Relaxed crystal structures

RuSb2As2 (P21/c), relaxed in r2SCAN+rVV10:
{"group": "P2_1/c", "cell": {"a": 5.316, "b": 5.299, "c": 7.924, "beta": 100.13}, "sites": [["Ru", "2a", 0, 0, 0], ["Sb", "4e", 0.2054, 0.1947, 0.7497], ["As", "4e", 0.3509, 0.6747, 0.0683]]}

LiTi4Ru6SnSb3 (R3m), no spin, relaxed in r2SCAN+rVV10:
{"group": "R3m", "cell": {"a": 4.385, "c": 42.875}, "sites": [["Sb", "3a", 0, 0, 0], ["Ru", "3a", 0, 0, 0.0644], ["Ti", "3a", 0, 0, 0.1276], ["Ru", "3a", 0, 0, 0.1911], ["Sb", "3a", 0, 0, 0.2554], ["Ru", "3a", 0, 0, 0.3165], ["Ti", "3a", 0, 0, 0.378], ["Li", "3a", 0, 0, 0.4395], ["Sb", "3a", 0, 0, 0.5022], ["Ru", "3a", 0, 0, 0.5648], ["Ti", "3a", 0, 0, 0.6265], ["Ru", "3a", 0, 0, 0.6894], ["Sn", "3a", 0, 0, 0.7537], ["Ru", "3a", 0, 0, 0.8173], ["Ti", "3a", 0, 0, 0.8807]]}

LiTi4Ru6SnSb3 (R3m), relaxed in r2SCAN+rVV10:
{"group": "R3m", "cell": {"a": 4.385, "c": 42.882}, "sites": [["Sb", "3a", 0, 0, 0], ["Ru", "3a", 0, 0, 0.0644], ["Ti", "3a", 0, 0, 0.1276], ["Ru", "3a", 0, 0, 0.1911], ["Sb", "3a", 0, 0, 0.2554], ["Ru", "3a", 0, 0, 0.3165], ["Ti", "3a", 0, 0, 0.378], ["Li", "3a", 0, 0, 0.4395], ["Sb", "3a", 0, 0, 0.5022], ["Ru", "3a", 0, 0, 0.5648], ["Ti", "3a", 0, 0, 0.6265], ["Ru", "3a", 0, 0, 0.6894], ["Sn", "3a", 0, 0, 0.7537], ["Ru", "3a", 0, 0, 0.8173], ["Ti", "3a", 0, 0, 0.8807]]}

LiSc4Ru3Rh3Sb4 (P-43m), relaxed in r2SCAN+rVV10:
{"group": "P-43m", "cell": {"a": 6.352}, "sites": [["Li", "1a", 0, 0, 0], ["Ru", "3d", 0.5, 0, 0], ["Rh", "3c", 0, 0.5, 0.5], ["Sc", "4e", 0.2605, 0.2605, 0.2605], ["Sb", "4e", 0.7541, 0.7541, 0.7541]]}

Sb2Te2Se (P-3m1), relaxed in r2SCAN+rVV10:
{"group": "P-3m1", "cell": {"a": 4.194, "c": 10.341}, "sites": [["Se", "1a", 0, 0, 0], ["Sb", "2d", "1/3", "2/3", 0.1734], ["Te", "2d", "1/3", "2/3", 0.6584]]}

Sb2TeSe2 (P-3m1), relaxed in r2SCAN+rVV10:
{"group": "P-3m1", "cell": {"a": 4.112, "c": 10.096}, "sites": [["Te", "1a", 0, 0, 0], ["Sb", "2d", "1/3", "2/3", 0.2048], ["Se", "2d", "1/3", "2/3", 0.6467]]}

SbAsTe3 (Pnma), relaxed in r2SCAN+rVV10:
{"group": "Pnma", "cell": {"a": 12.673, "b": 4.128, "c": 12.235}, "sites": [["Sb", "4c", 0.0218, 0.25, 0.1706], ["As", "4c", 0.3705, 0.25, 0.9517], ["Te", "4c", 0.0622, 0.25, 0.6274], ["Te", "4c", 0.2049, 0.25, 0.3138], ["Te", "4c", 0.3657, 0.25, 0.5526]]}

Ta3SbS6 (P-62m), relaxed in r2SCAN:
{"group": "P-62m", "cell": {"a": 5.756, "c": 7.129}, "sites": [["Ta", "1a", 0, 0, 0], ["Ta", "2c", "1/3", "2/3", 0], ["Sb", "1b", 0, 0, 0.5], ["S", "6i", 0.3363, 0, 0.2203]]}

Ta3SbS6 (P6322), relaxed in r2SCAN:
{"group": "P6_322", "cell": {"a": 5.778, "c": 14.006}, "sites": [["Ta", "2a", 0, 0, 0], ["Ta", "4f", "1/3", "2/3", -0.0006], ["Sb", "2c", "1/3", "2/3", 0.25], ["S", "12i", 0.3329, 0.0041, 0.1118]]}
